Relaxed structures: Cmcm InVO4(011) on Pn-3m Cu2O(111)

1 cell of InVO4(011) on 2 of Cu2O(111), with [100] along [10-1]; the film is strained by +4.3% and −3.2% in the plane and −0.9% along its normal. The learned potential PET-MAD placed the film on the substrate, for up to three pairs of terminations. DFT then relaxed up to 6 Å on each side of the interface, with the rest of the substrate held and the rest of the film rigid, and the same atoms of each slab alone.

The interface (72 Cu, 14 In, 92 O and 14 V atoms), relaxed in r2SCAN+rVV10:
192
Lattice="5.996 0 0 0 10.3853 0 0 0 53.76" pbc="T T F"
O 2.999 1.243 7.112
O 0.001 6.436 7.112
Cu 1.519 0.443 7.766
Cu 4.487 0.474 7.783
Cu 2.973 2.923 7.778
Cu 4.517 5.636 7.766
Cu 1.489 5.667 7.783
Cu 5.971 8.116 7.778
Cu 0.066 2.376 7.995
Cu 3.064 7.569 7.995
O 2.997 4.707 8.269
O 5.995 9.9 8.269
O 5.98 3.453 9.558
O 2.982 8.646 9.558
Cu 3.002 4.97 10.107
Cu 5.988 5.177 10.136
Cu 0.004 10.162 10.107
Cu 2.99 10.37 10.136
Cu 1.473 2.617 10.23
Cu 4.5 2.603 10.223
Cu 1.502 7.796 10.223
Cu 4.471 7.809 10.23
O 2.985 1.713 10.744
O 5.983 6.906 10.744
O 0 0 11.942
O 2.998 5.193 11.942
Cu 0 1.731 12.554
Cu 2.998 1.731 12.554
Cu 1.499 4.327 12.554
Cu 4.497 4.327 12.554
Cu 0 6.923 12.554
Cu 2.998 6.923 12.554
Cu 1.499 9.52 12.554
Cu 4.497 9.52 12.554
O 0 3.462 13.166
O 2.998 8.654 13.166
O 2.998 1.731 14.39
O 0 6.923 14.39
Cu 1.499 0.865 15.002
Cu 4.497 0.865 15.002
Cu 0 3.462 15.002
Cu 2.998 3.462 15.002
Cu 1.499 6.058 15.002
Cu 4.497 6.058 15.002
Cu 0 8.654 15.002
Cu 2.998 8.654 15.002
O 0 0 15.614
O 2.998 5.193 15.614
O 0 3.462 16.838
O 2.998 8.654 16.838
Cu 0 0 17.45
Cu 2.998 0 17.45
Cu 1.499 2.596 17.45
Cu 4.497 2.596 17.45
Cu 0 5.193 17.45
Cu 2.998 5.193 17.45
Cu 1.499 7.789 17.45
Cu 4.497 7.789 17.45
O 2.998 1.731 18.062
O 0 6.923 18.062
O 0 0 19.285
O 2.998 5.193 19.285
Cu 0 1.731 19.897
Cu 2.998 1.731 19.897
Cu 1.499 4.327 19.897
Cu 4.497 4.327 19.897
Cu 0 6.923 19.897
Cu 2.998 6.923 19.897
Cu 1.499 9.52 19.897
Cu 4.497 9.52 19.897
O 0 3.462 20.509
O 2.998 8.654 20.509
O 2.998 1.731 21.733
O 0 6.923 21.733
Cu 1.499 0.865 22.345
Cu 4.497 0.865 22.345
Cu 0 3.462 22.345
Cu 2.998 3.462 22.345
Cu 1.499 6.058 22.345
Cu 4.497 6.058 22.345
Cu 0 8.654 22.345
Cu 2.998 8.654 22.345
O 2.997 5.198 22.942
O 0.003 10.38 22.901
O 0 3.623 24.172
O 2.97 8.501 24.185
Cu 2.947 10.289 24.639
Cu 1.496 2.664 24.664
Cu 4.504 2.659 24.691
Cu 5.877 10.322 24.705
Cu 3.052 5.249 24.772
Cu 5.993 5.312 24.967
Cu 1.464 7.747 24.991
Cu 4.465 7.737 25.015
O 2.989 1.682 25.124
O 5.974 6.984 25.818
O 5.694 10.346 26.51
O 3.124 5.253 26.585
Cu 1.649 4.093 26.9
Cu 5.896 1.688 27.048
Cu 2.976 1.755 26.972
Cu 4.636 4.201 27.008
Cu 2.991 7.12 27.103
Cu 4.133 9.63 27.105
Cu 1.256 9.66 27.123
Cu 0.498 6.282 27.49
O 0.154 3.31 27.782
O 2.681 8.9 27.929
O 3.014 1.719 28.771
O 3.927 4.249 29.103
O 1.195 5.451 29.053
O 3.65 6.92 29.17
V 2.889 5.479 29.654
In 5.92 3.835 29.862
In 3.069 8.807 29.991
V 3.018 1.849 30.414
O 1.457 2.602 30.91
O 2.982 0.252 30.958
O 4.597 2.474 31.011
O 2.895 5.351 31.32
O 1.565 7.99 31.284
O 4.495 8.07 31.44
O 0.061 10.318 31.365
O 5.914 5.198 31.535
V 0.061 8.75 31.906
In 0.042 1.759 32.453
In 3.008 6.961 32.615
V 5.994 5.124 33.186
O 0.018 3.521 33.626
O 0.108 8.7 33.56
O 1.515 5.859 33.777
O 4.49 5.864 33.794
O 1.48 0.911 33.889
O 4.559 0.9 33.896
O 3.021 3.194 33.962
O 3.021 8.465 34.069
V 3.02 1.617 34.469
In 3.02 4.983 35.098
In 0.021 10.175 35.098
V 3.019 8.351 35.726
O 3.019 1.552 36.134
O 3.019 6.787 36.246
O 1.476 9.057 36.289
O 4.562 9.056 36.289
O 1.565 4.128 36.491
O 4.476 4.125 36.489
O 0.02 6.398 36.53
O 0.021 1.242 36.643
V 0.022 4.834 37.051
In 3.019 3.006 37.679
In 0.022 8.199 37.679
V 0.021 1.182 38.308
O 0.021 4.769 38.715
O 0.021 10.003 38.827
O 1.565 1.887 38.87
O 4.474 1.888 38.87
O 1.478 7.341 39.07
O 4.564 7.344 39.072
O 3.018 9.615 39.111
O 3.019 4.459 39.224
V 3.02 8.05 39.632
In 3.02 1.03 40.26
In 0.021 6.222 40.26
V 3.019 4.398 40.889
O 3.019 7.976 41.291
O 3.02 2.82 41.392
O 1.476 5.099 41.48
O 4.561 5.099 41.48
O 1.557 0.161 41.592
O 4.482 0.16 41.592
O 0.02 2.463 41.792
O 0.02 7.716 41.772
V 0.021 0.854 42.176
In 3.018 9.492 42.782
In 0.019 4.235 42.948
V 0.019 7.65 43.422
O 0.02 0.672 43.817
O 0.021 6.087 43.968
O 1.545 8.378 43.972
O 4.489 8.377 43.972
O 3.016 0.449 44.371
O 1.429 3.404 44.424
O 4.611 3.404 44.427
O 3.016 5.748 44.768
V 3.018 4.044 45.057
In 3.017 7.641 45.324
In 0.019 2.039 45.441
V 3.015 0.432 46.048
O 1.585 1.233 46.532
O 4.445 1.232 46.53
O 3.014 3.829 46.616
O 3.013 9.136 46.619

The strained slab of Cmcm InVO4(011) alone (14 In, 56 O and 14 V atoms), relaxed in r2SCAN+rVV10:
84
Lattice="5.996 0 0 0 10.3853 0 0 0 32" pbc="T T F"
O 3.01 2.168 7.094
O 3.009 7.232 7.075
O 1.582 4.746 7.159
O 4.438 4.747 7.16
V 3.01 5.55 7.64
In 0.012 3.948 8.256
In 3.01 8.743 8.357
V 3.01 1.952 8.654
O 3.01 0.247 8.94
O 1.422 2.591 9.28
O 4.599 2.591 9.28
O 3.01 5.539 9.319
O 1.534 8.001 9.704
O 4.486 8.001 9.704
O 0.013 10.294 9.718
O 0.013 5.325 9.871
V 0.012 8.727 10.257
In 0.013 1.762 10.743
In 3.011 6.891 10.898
V 0.013 5.146 11.514
O 0.013 3.535 11.901
O 0.012 8.661 11.91
O 1.546 5.84 12.096
O 4.476 5.84 12.096
O 1.472 0.893 12.204
O 4.55 0.893 12.204
O 3.011 3.177 12.284
O 3.011 8.407 12.386
V 3.011 1.598 12.79
In 3.011 4.963 13.418
In 0.013 10.155 13.418
V 3.011 8.331 14.046
O 3.011 1.533 14.454
O 3.011 6.767 14.566
O 1.467 9.037 14.609
O 4.554 9.036 14.609
O 1.557 4.108 14.811
O 4.468 4.105 14.809
O 0.012 6.379 14.85
O 0.013 1.223 14.963
V 0.013 4.814 15.371
In 3.011 2.986 15.999
In 0.013 8.179 15.999
V 0.013 1.162 16.628
O 0.013 4.749 17.035
O 0.013 9.983 17.147
O 1.556 1.867 17.19
O 4.465 1.868 17.191
O 1.47 7.321 17.39
O 4.555 7.324 17.392
O 3.01 9.595 17.431
O 3.011 4.439 17.544
V 3.011 8.031 17.952
In 3.011 1.01 18.58
In 0.013 6.202 18.581
V 3.011 4.378 19.209
O 3.011 7.957 19.611
O 3.012 2.8 19.712
O 1.468 5.079 19.8
O 4.553 5.079 19.8
O 1.549 0.142 19.912
O 4.474 0.14 19.912
O 0.012 2.443 20.113
O 0.011 7.696 20.092
V 0.013 0.834 20.496
In 3.009 9.472 21.102
In 0.011 4.215 21.268
V 0.011 7.631 21.742
O 0.012 0.652 22.137
O 0.012 6.067 22.288
O 1.536 8.358 22.292
O 4.48 8.357 22.292
O 3.008 0.429 22.691
O 1.421 3.384 22.744
O 4.603 3.384 22.747
O 3.008 5.729 23.088
V 3.01 4.024 23.377
In 3.009 7.621 23.645
In 0.011 2.02 23.761
V 3.007 0.412 24.368
O 1.577 1.213 24.852
O 4.437 1.212 24.85
O 3.006 3.809 24.936
O 3.005 9.116 24.939
